Relaxed crystal structures

NaSr2SbO (P4/mmm), relaxed in r2SCAN+rVV10:
{"group": "P4/mmm", "cell": {"a": 5.062, "c": 4.748}, "sites": [["Sb", "1d", 0.5, 0.5, 0.5], ["O", "1a", 0, 0, 0], ["Na", "1b", 0, 0, 0.5], ["Sr", "2f", 0, 0.5, 0]]}

NaCa2SbO (P4/mmm), relaxed in r2SCAN+rVV10:
{"group": "P4/mmm", "cell": {"a": 4.748, "c": 4.629}, "sites": [["Sb", "1d", 0.5, 0.5, 0.5], ["O", "1a", 0, 0, 0], ["Na", "1b", 0, 0, 0.5], ["Ca", "2f", 0, 0.5, 0]]}

LiCa2SbO (P4/mmm), relaxed in r2SCAN+rVV10:
{"group": "P4/mmm", "cell": {"a": 4.74, "c": 4.358}, "sites": [["Sb", "1d", 0.5, 0.5, 0.5], ["O", "1a", 0, 0, 0], ["Li", "1b", 0, 0, 0.5], ["Ca", "2f", 0, 0.5, 0]]}

Li2Ca4SbAsO2 (P4/mmm), relaxed in r2SCAN+rVV10:
{"group": "P4/mmm", "cell": {"a": 4.694, "c": 8.448}, "sites": [["As", "1c", 0.5, 0.5, 0], ["Sb", "1d", 0.5, 0.5, 0.5], ["O", "2g", 0, 0, 0.2364], ["Li", "1a", 0, 0, 0], ["Li", "1b", 0, 0, 0.5], ["Ca", "4i", 0, 0.5, 0.238]]}

NaLiCa4Sb2O2 (I4/mmm), relaxed in r2SCAN+rVV10:
{"group": "I4/mmm", "cell": {"a": 6.716, "c": 8.947}, "sites": [["Li", "2a", 0, 0, 0], ["Na", "2b", 0, 0, 0.5], ["O", "4e", 0, 0, 0.2371], ["Ca", "8f", 0.25, 0.25, 0.25], ["Sb", "4c", 0, 0.5, 0]]}

NaCaMgSbO (Pmmm), relaxed in r2SCAN+rVV10:
{"group": "Pmmm", "cell": {"a": 4.369, "b": 4.695, "c": 4.589}, "sites": [["O", "1a", 0, 0, 0], ["Mg", "1b", 0.5, 0, 0], ["Ca", "1e", 0, 0.5, 0], ["Na", "1c", 0, 0, 0.5], ["Sb", "1h", 0.5, 0.5, 0.5]]}

Na2YSbO (P4/mmm), relaxed in r2SCAN:
{"group": "P4/mmm", "cell": {"a": 4.617, "c": 4.623}, "sites": [["Sb", "1d", 0.5, 0.5, 0.5], ["O", "1a", 0, 0, 0], ["Y", "1b", 0, 0, 0.5], ["Na", "2f", 0, 0.5, 0]]}

Na2Li2Ca8BiSb3O4 (Pmmm), relaxed in r2SCAN+rVV10:
{"group": "Pmmm", "cell": {"a": 6.728, "b": 6.726, "c": 8.98}, "sites": [["Li", "1a", 0, 0, 0], ["Li", "1h", 0.5, 0.5, 0.5], ["Na", "1c", 0, 0, 0.5], ["Na", "1f", 0.5, 0.5, 0], ["O", "2q", 0, 0, 0.2387], ["O", "2t", 0.5, 0.5, 0.2639], ["Ca", "8A", 0.2507, 0.2494, 0.2514], ["Sb", "1b", 0.5, 0, 0], ["Sb", "1d", 0.5, 0, 0.5], ["Sb", "1g", 0, 0.5, 0.5], ["Bi", "1e", 0, 0.5, 0]]}

NaLiCa4Sb2O2 (P2/m), relaxed in r2SCAN+rVV10:
{"group": "P2/m", "cell": {"a": 6.607, "b": 4.715, "c": 6.562, "beta": 92.29}, "sites": [["Li", "1a", 0, 0, 0], ["Na", "1d", 0.5, 0, 0], ["Ca", "1c", 0, 0, 0.5], ["Ca", "1g", 0.5, 0, 0.5], ["O", "2m", 0.2354, 0, 0.2494], ["Ca", "2n", 0.2393, 0.5, 0.219], ["Sb", "2n", 0.2555, 0.5, 0.7363]]}

NaLiCa4Sb2O2 (P-4m2), relaxed in r2SCAN+rVV10:
{"group": "P-4m2", "cell": {"a": 4.545, "c": 10.524}, "sites": [["Li", "1a", 0, 0, 0], ["Na", "1b", 0.5, 0.5, 0], ["Sb", "2g", 0, 0.5, 0.1945], ["Ca", "2g", 0, 0.5, 0.7642], ["O", "2g", 0, 0.5, 0.5569], ["Ca", "1c", 0.5, 0.5, 0.5], ["Ca", "1d", 0, 0, 0.5]]}

NaLiCa4Sb2O2 (Pmm2), relaxed in r2SCAN+rVV10:
{"group": "Pmm2", "cell": {"a": 4.404, "b": 4.655, "c": 10.607}, "sites": [["Li", "1a", 0, 0, 0.015], ["Na", "1d", 0.5, 0.5, 1.0201], ["Sb", "1b", 0, 0.5, 0.2163], ["Sb", "1c", 0.5, 0, 0.8293], ["Ca", "1c", 0.5, 0, 0.2548], ["Ca", "1b", 0, 0.5, 0.7809], ["O", "1c", 0.5, 0, 0.4617], ["O", "1b", 0, 0.5, 0.5751], ["Ca", "1d", 0.5, 0.5, 0.4931], ["Ca", "1a", 0, 0, 0.5392]]}

NaLiCa4Sb2O2 (P4/mmm), relaxed in r2SCAN+rVV10:
{"group": "P4/mmm", "cell": {"a": 4.754, "c": 8.935}, "sites": [["Na", "1a", 0, 0, 0], ["Li", "1b", 0, 0, 0.5], ["Ca", "4i", 0, 0.5, 0.2592], ["Sb", "1c", 0.5, 0.5, 0], ["Sb", "1d", 0.5, 0.5, 0.5], ["O", "2g", 0, 0, 0.2692]]}
